Relaxed structures: TiNiAg

Films of TiNiAg with (110) faces were cut to different thicknesses. Each has the bulk's composition, and bare surfaces. The in-plane lattice was held at the bulk's, and all atoms relaxed.

The (110) surface of TiNiAg (I4mm), 6.7 Å film, relaxed in r2SCAN:
9
Lattice="4.8723 0.0152 0 -2.0739 3.9734 0 0 0 17.463" pbc="T T F"
Ag 1.425 0.744 6.47
Ti 3.824 1.996 6.511
Ni 1.797 3.466 6.695
Ti 0.027 0.014 8.731
Ni 2.849 1.487 8.731
Ag 0.377 2.725 8.731
Ni 1.797 3.466 10.768
Ag 1.425 0.744 10.993
Ti 3.824 1.996 10.952

The (110) surface of TiNiAg (I4mm), 6.7 Å film, relaxed in PBEsol:
9
Lattice="4.8218 -0.0009 0 -2.0655 3.9573 0 0 0 17.463" pbc="T T F"
Ag 1.408 0.735 6.487
Ti -1.033 1.979 6.515
Ni 1.76 3.436 6.692
Ti 0.028 0.015 8.731
Ni 2.808 1.466 8.731
Ag 0.361 2.706 8.731
Ni 1.76 3.436 10.771
Ti -1.033 1.979 10.948
Ag 1.408 0.735 10.976

The (110) surface of TiNiAg (I4mm), 8.9 Å film, relaxed in r2SCAN:
12
Lattice="4.8723 0.0152 0 -2.0739 3.9734 0 0 0 19.6945" pbc="T T F"
Ag 1.417 0.74 6.461
Ti -1.036 1.987 6.502
Ni 1.785 3.46 6.686
Ni 2.85 1.488 8.648
Ti 2.794 3.986 8.699
Ag 0.401 2.737 8.784
Ag 1.438 0.751 10.911
Ti 3.831 1.999 10.996
Ni 1.813 3.474 11.046
Ni 2.822 1.473 13.008
Ti 0.001 0 13.193
Ag 0.38 2.727 13.233

The (110) surface of TiNiAg (I4mm), 8.9 Å film, relaxed in PBEsol:
12
Lattice="4.8218 -0.0009 0 -2.0655 3.9573 0 0 0 19.6945" pbc="T T F"
Ag 1.399 0.73 6.479
Ti -1.021 1.985 6.512
Ni 1.749 3.431 6.69
Ti 0.001 0.001 8.705
Ni 2.809 1.466 8.653
Ag 0.385 2.719 8.789
Ag 1.418 0.74 10.906
Ti -1.031 1.979 10.989
Ni 1.776 3.445 11.042
Ni 2.782 1.452 13.005
Ti 0.011 0.006 13.183
Ag 0.366 2.709 13.216

The (110) surface of TiNiAg (I4mm), 11.2 Å film, relaxed in r2SCAN:
15
Lattice="4.8723 0.0152 0 -2.0739 3.9734 0 0 0 21.926" pbc="T T F"
Ag 1.418 0.74 6.451
Ti 3.83 1.999 6.502
Ni 1.789 3.462 6.684
Ti 0.009 0.005 8.703
Ni 2.841 1.483 8.668
Ag 0.396 2.735 8.768
Ag 1.451 0.757 10.963
Ti 3.814 1.991 10.963
Ni 1.799 3.467 10.963
Ti 0.009 0.005 13.223
Ag 0.396 2.735 13.158
Ni 2.841 1.483 13.258
Ni 1.789 3.462 15.242
Ti 3.83 1.999 15.424
Ag 1.418 0.74 15.475

The (110) surface of TiNiAg (I4mm), 11.2 Å film, relaxed in PBEsol:
15
Lattice="4.8218 -0.0009 0 -2.0655 3.9573 0 0 0 21.926" pbc="T T F"
Ag 1.4 0.731 6.474
Ti -1.026 1.982 6.518
Ni 1.753 3.433 6.69
Ti 0.015 0.008 8.714
Ni 2.8 1.461 8.676
Ag 0.381 2.716 8.777
Ag 1.431 0.747 10.963
Ti 3.774 1.97 10.963
Ni 1.762 3.437 10.963
Ag 0.381 2.716 13.149
Ti 0.015 0.008 13.212
Ni 2.8 1.461 13.25
Ni 1.753 3.433 15.236
Ti -1.026 1.982 15.408
Ag 1.4 0.731 15.452

The (110) surface of TiNiAg (I4mm), 13.4 Å film, relaxed in r2SCAN:
18
Lattice="4.8723 0.0152 0 -2.0739 3.9734 0 0 0 24.1575" pbc="T T F"
Ag 1.42 0.741 6.449
Ti -1.037 1.987 6.492
Ni 1.789 3.462 6.678
Ti 0.003 0.001 8.698
Ni 2.842 1.484 8.653
Ag 0.396 2.735 8.762
Ag 1.446 0.755 10.946
Ti 3.822 1.995 10.966
Ni 1.792 3.463 10.986
Ni 2.829 1.476 13.172
Ag 0.409 2.742 13.211
Ti 2.785 3.982 13.192
Ag 1.433 0.748 15.395
Ti -1.034 1.988 15.459
Ni 1.805 3.47 15.504
Ni 2.826 1.475 17.48
Ti 0 0 17.666
Ag 0.383 2.728 17.708

The (110) surface of TiNiAg (I4mm), 13.4 Å film, relaxed in PBEsol:
18
Lattice="4.8218 -0.0009 0 -2.0655 3.9573 0 0 0 24.1575" pbc="T T F"
Ag 1.402 0.732 6.476
Ti -1.022 1.984 6.512
Ni 1.753 3.433 6.69
Ti 0.009 0.005 8.714
Ni 2.802 1.462 8.666
Ag 0.381 2.716 8.776
Ag 1.427 0.745 10.951
Ti 3.783 1.974 10.97
Ni 1.755 3.434 10.988
Ni 2.788 1.455 13.169
Ag 0.394 2.723 13.207
Ti 2.75 3.953 13.188
Ag 1.414 0.738 15.381
Ti -1.024 1.983 15.444
Ni 1.769 3.441 15.491
Ni 2.786 1.454 17.468
Ti 0.011 0.006 17.646
Ag 0.369 2.71 17.681
